Relaxed structures: P4/mmm CoPt(100) on P42/nmc ZrO2(100)

2 cells of CoPt(100) on 1 of ZrO2(100), with [001] along [010]; the film is strained by −2.7% and −3.1% in the plane and +3.2% along its normal. The learned potential PET-MAD placed the film on the substrate, for up to three pairs of terminations. DFT then relaxed up to 6 Å on each side of the interface, with the rest of the substrate held and the rest of the film rigid, and the same atoms of each slab alone.

The interface (10 Co, 22 O, 10 Pt and 11 Zr atoms), relaxed in r2SCAN+rVV10:
53
Lattice="3.5958 0 0 0 5.2012 0 0 0 46.08" pbc="T T F"
O 1.797 0.977 6.881
O 1.797 3.428 6.936
Zr 0 2.107 7.22
Zr 1.799 4.759 8.486
O 0.001 0.749 8.74
O 3.594 3.389 8.773
O 1.795 4.185 10.55
O 1.799 1.598 10.704
Zr 0.003 2.546 10.707
Zr 1.798 0 12.392
O 0 1.041 12.392
O 0 3.642 12.392
O 1.798 1.559 14.19
Zr 0 2.601 14.19
O 1.798 4.16 14.19
Zr 1.798 0 15.988
O 0 1.041 15.988
O 0 3.642 15.988
O 1.798 1.559 17.785
Zr 0 2.601 17.785
O 1.798 4.16 17.785
Zr 1.798 0 19.583
O 0 1.041 19.583
O 0 3.642 19.583
Zr 0.001 2.583 21.349
O 1.799 1.562 21.37
O 1.799 4.164 21.379
O 0.003 1.026 23.193
O 0.002 3.645 23.159
Zr 1.8 5.102 23.259
O 1.801 1.34 24.943
Zr 0.004 2.478 24.868
O 1.8 3.883 24.957
Co 1.807 1.301 26.897
Co 1.806 3.97 26.881
Pt 0.009 2.631 28.102
Pt 0.008 0.029 28.193
Co 1.806 1.319 29.559
Co 1.807 3.929 29.553
Pt 0.009 0.015 30.922
Pt 0.009 2.617 30.889
Co 1.807 1.316 32.251
Co 1.807 3.916 32.251
Pt 0.009 0.015 33.63
Pt 0.009 2.616 33.63
Co 1.807 1.316 35.008
Co 1.807 3.916 35.008
Pt 0.009 0.015 36.387
Pt 0.009 2.616 36.387
Co 1.807 1.316 37.765
Co 1.807 3.916 37.765
Pt 0.009 0.015 39.143
Pt 0.009 2.616 39.143

The strained slab of P4/mmm CoPt(100) alone (10 Co and 10 Pt atoms), relaxed in r2SCAN+rVV10:
20
Lattice="3.5958 0 0 0 5.2012 0 0 0 25.6" pbc="T T F"
Co 1.811 1.314 6.825
Co 1.811 3.915 6.825
Pt 0.013 0.03 8
Pt 0.013 2.631 8
Co 1.811 1.319 9.445
Co 1.811 3.92 9.445
Pt 0.013 0.018 10.772
Pt 0.013 2.619 10.772
Co 1.811 1.323 12.111
Co 1.811 3.923 12.111
Pt 0.013 0.022 13.489
Pt 0.013 2.623 13.489
Co 1.811 1.323 14.868
Co 1.811 3.923 14.868
Pt 0.013 0.022 16.246
Pt 0.013 2.623 16.246
Co 1.811 1.323 17.624
Co 1.811 3.923 17.624
Pt 0.013 0.022 19.003
Pt 0.013 2.623 19.003

The interface (10 Co, 22 O, 10 Pt and 11 Zr atoms), relaxed in r2SCAN+rVV10:
53
Lattice="3.5958 0 0 0 5.2012 0 0 0 46.08" pbc="T T F"
O 1.797 0.977 6.767
O 1.797 3.428 6.822
Zr 0 2.107 7.107
Zr 1.799 4.759 8.372
O 0.001 0.749 8.626
O 3.594 3.389 8.659
O 1.795 4.185 10.436
O 1.799 1.598 10.59
Zr 0.003 2.546 10.594
Zr 1.798 0 12.278
O 0 1.041 12.278
O 0 3.642 12.278
O 1.798 1.559 14.076
Zr 0 2.601 14.076
O 1.798 4.16 14.076
Zr 1.798 0 15.874
O 0 1.041 15.874
O 0 3.642 15.874
O 1.798 1.559 17.672
Zr 0 2.601 17.672
O 1.798 4.16 17.672
Zr 1.798 0 19.47
O 0 1.041 19.47
O 0 3.642 19.47
Zr 0.004 2.585 21.235
O 1.802 1.565 21.257
O 1.798 4.166 21.266
O 3.593 3.644 23.049
O 0.012 1.034 23.084
Zr 1.808 5.11 23.147
O 1.809 1.353 24.814
Zr 0.04 2.493 24.759
O 1.777 3.894 24.835
Pt 1.98 1.307 26.971
Pt 1.985 3.937 26.957
Co 0.178 0.014 28.342
Co 0.184 2.623 28.291
Pt 1.987 1.319 29.617
Pt 1.988 3.916 29.613
Co 0.191 0.016 30.993
Co 0.191 2.618 31.009
Pt 1.99 1.318 32.332
Pt 1.99 3.918 32.332
Co 0.192 0.017 33.711
Co 0.192 2.618 33.711
Pt 1.99 1.318 35.089
Pt 1.99 3.918 35.089
Co 0.192 0.017 36.468
Co 0.192 2.618 36.468
Pt 1.99 1.318 37.846
Pt 1.99 3.918 37.846
Co 0.192 0.017 39.224
Co 0.192 2.618 39.224

The strained slab of P4/mmm CoPt(100) alone (10 Co and 10 Pt atoms), relaxed in r2SCAN+rVV10:
20
Lattice="3.5958 0 0 0 5.2012 0 0 0 25.6" pbc="T T F"
Pt 2.029 1.312 6.71
Pt 2.029 3.913 6.71
Co 0.231 0.012 8.009
Co 0.231 2.613 8.009
Pt 2.029 1.313 9.414
Pt 2.029 3.913 9.414
Co 0.231 0.012 10.791
Co 0.231 2.612 10.791
Pt 2.029 1.312 12.111
Pt 2.029 3.913 12.111
Co 0.231 0.012 13.489
Co 0.231 2.612 13.489
Pt 2.029 1.312 14.868
Pt 2.029 3.913 14.868
Co 0.231 0.012 16.246
Co 0.231 2.612 16.246
Pt 2.029 1.312 17.624
Pt 2.029 3.913 17.624
Co 0.231 0.012 19.003
Co 0.231 2.612 19.003
